Relaxed crystal structures

OsBe3B2 (Imm2), relaxed in r2SCAN:
{"group": "Imm2", "cell": {"a": 4.073, "b": 4.01, "c": 5.728}, "sites": [["Os", "2a", 0, 0, 0], ["Be", "2b", 0, 0.5, 0.2555], ["Be", "4c", 0.2467, 0, 0.3729], ["B", "4d", 0, 0.241, 0.6208]]}

LuOsBe (P63/mmc), relaxed in r2SCAN:
{"group": "P6_3/mmc", "cell": {"a": 3.89, "c": 7.502}, "sites": [["Lu", "2a", 0, 0, 0], ["Os", "2c", "1/3", "2/3", 0.25], ["Be", "2d", "1/3", "2/3", 0.75]]}

OsBe2B3 (R3m), relaxed in r2SCAN:
{"group": "R3m", "cell": {"a": 3.968, "c": 9.983}, "sites": [["Os", "3a", 0, 0, 0], ["Be", "3a", 0, 0, 0.2427], ["Be", "3a", 0, 0, 0.6311], ["B", "9b", 0.4962, 0.5038, 0.1332]]}

LuOs2Be4 (P42/mnm), relaxed in r2SCAN:
{"group": "P4_2/mnm", "cell": {"a": 7.184, "c": 3.387}, "sites": [["Lu", "2b", 0, 0, 0.5], ["Os", "4g", 0.2286, 0.7714, 0], ["Be", "8i", 0.0807, 0.3697, 0]]}

OsBe3 (Fm-3m), relaxed in r2SCAN:
{"group": "Fm-3m", "cell": {"a": 5.358}, "sites": [["Os", "4a", 0, 0, 0], ["Be", "4b", 0.5, 0.5, 0.5], ["Be", "8c", 0.25, 0.25, 0.25]]}

OsBe2B2 (Pa-3), relaxed in PBE:
{"group": "Pa-3", "cell": {"a": 5.618}, "sites": [["Os", "4a", 0, 0, 0], ["Be", "8c", 0.2287, 0.2287, 0.2287], ["B", "8c", 0.4151, 0.4151, 0.4151]]}

OsBe3B (Cm), relaxed in PBE:
{"group": "Im", "cell": {"a": 4.282, "b": 4.298, "c": 5.077, "beta": 82.08}, "sites": [["Os", "2a", 0, 0, 0], ["Be", "2a", 0.4719, 0, 0.2755], ["Be", "4b", 0.0243, 0.2494, 0.413], ["B", "2a", 0.3098, 0, 0.6388]]}

OsBeB3 (R3m), relaxed in PBE:
{"group": "R3m", "cell": {"a": 4.026, "c": 9.146}, "sites": [["Os", "3a", 0, 0, 0], ["Be", "3a", 0, 0, 0.6144], ["B", "9b", 0.4905, 0.5095, 0.1143]]}

Os3Be7B7 (Cm), relaxed in r2SCAN:
{"group": "Cm", "cell": {"a": 7.007, "b": 3.92, "c": 9.928, "beta": 89.13}, "sites": [["Os", "2a", 0, 0, 0], ["B", "2a", 0.5046, 0, 0.1298], ["B", "4b", 0.239, 0.2529, 0.1282], ["Be", "2a", 0.6604, 0, 0.2884], ["Os", "2a", 0.3388, 0, 0.3247], ["Be", "2a", 0.8368, 0, 0.4532], ["B", "4b", 0.5865, 0.2639, 0.4534], ["Be", "2a", 0.3434, 0, 0.5713], ["Be", "2a", 0.0005, 0, 0.6208], ["Os", "2a", 0.6709, 0, 0.6639], ["Be", "2a", 0.1688, 0, 0.7925], ["B", "4b", 0.917, 0.2587, 0.7921], ["Be", "2a", 0.6744, 0, 0.9101], ["Be", "2a", 0.3354, 0, 0.9587]]}

OsBeB3 (R3m), relaxed in r2SCAN:
{"group": "R3m", "cell": {"a": 4.011, "c": 9.121}, "sites": [["Os", "3a", 0, 0, 0], ["Be", "3a", 0, 0, 0.614], ["B", "9b", 0.4914, 0.5086, 0.1144]]}

OsBe2B2 (Imm2), relaxed in PBE:
{"group": "Imm2", "cell": {"a": 3.014, "b": 4.341, "c": 6.432}, "sites": [["Os", "2a", 0, 0, 0], ["Be", "2a", 0, 0, 0.4104], ["Be", "2b", 0, 0.5, 0.2027], ["B", "4d", 0, 0.3029, 0.7227]]}

Os3Be8B6 (Cm), relaxed in r2SCAN:
{"group": "Im", "cell": {"a": 11.952, "b": 4.019, "c": 5.715, "beta": 93.13}, "sites": [["Os", "2a", 0, 0, 0], ["Os", "2a", 0.3346, 0, 0.008], ["Os", "2a", 0.6647, 0, 0], ["Be", "2a", -0.0121, 0.5, 0.2635], ["Be", "2a", 0.3262, 0.5, 0.2582], ["Be", "2a", 0.6634, 0.5, 0.2555], ["Be", "2a", 0.0751, 0, 0.3795], ["Be", "2a", 0.2525, 0, 0.3899], ["Be", "2a", 0.4192, 0, 0.3817], ["Be", "2a", 0.5896, 0, 0.3798], ["Be", "2a", 0.7607, 0, 0.3795], ["B", "4b", 0.0034, 0.2336, 0.6281], ["B", "4b", 0.3439, 0.2499, 0.637], ["B", "4b", 0.6721, 0.2454, 0.6275]]}

OsBe4B (R3m), relaxed in r2SCAN:
{"group": "R3m", "cell": {"a": 4.146, "c": 9.959}, "sites": [["Os", "3a", 0, 0, 0], ["Be", "3a", 0, 0, 0.2527], ["B", "3a", 0, 0, 0.6274], ["Be", "9b", 0.4998, 0.5002, 0.1261]]}

OsBe3B2 (R3m), relaxed in r2SCAN:
{"group": "R3m", "cell": {"a": 4.182, "c": 9.418}, "sites": [["Os", "3a", 0, 0, 0], ["B", "3a", 0, 0, 0.2571], ["B", "3a", 0, 0, 0.6192], ["Be", "9b", 0.4974, 0.5026, 0.119]]}
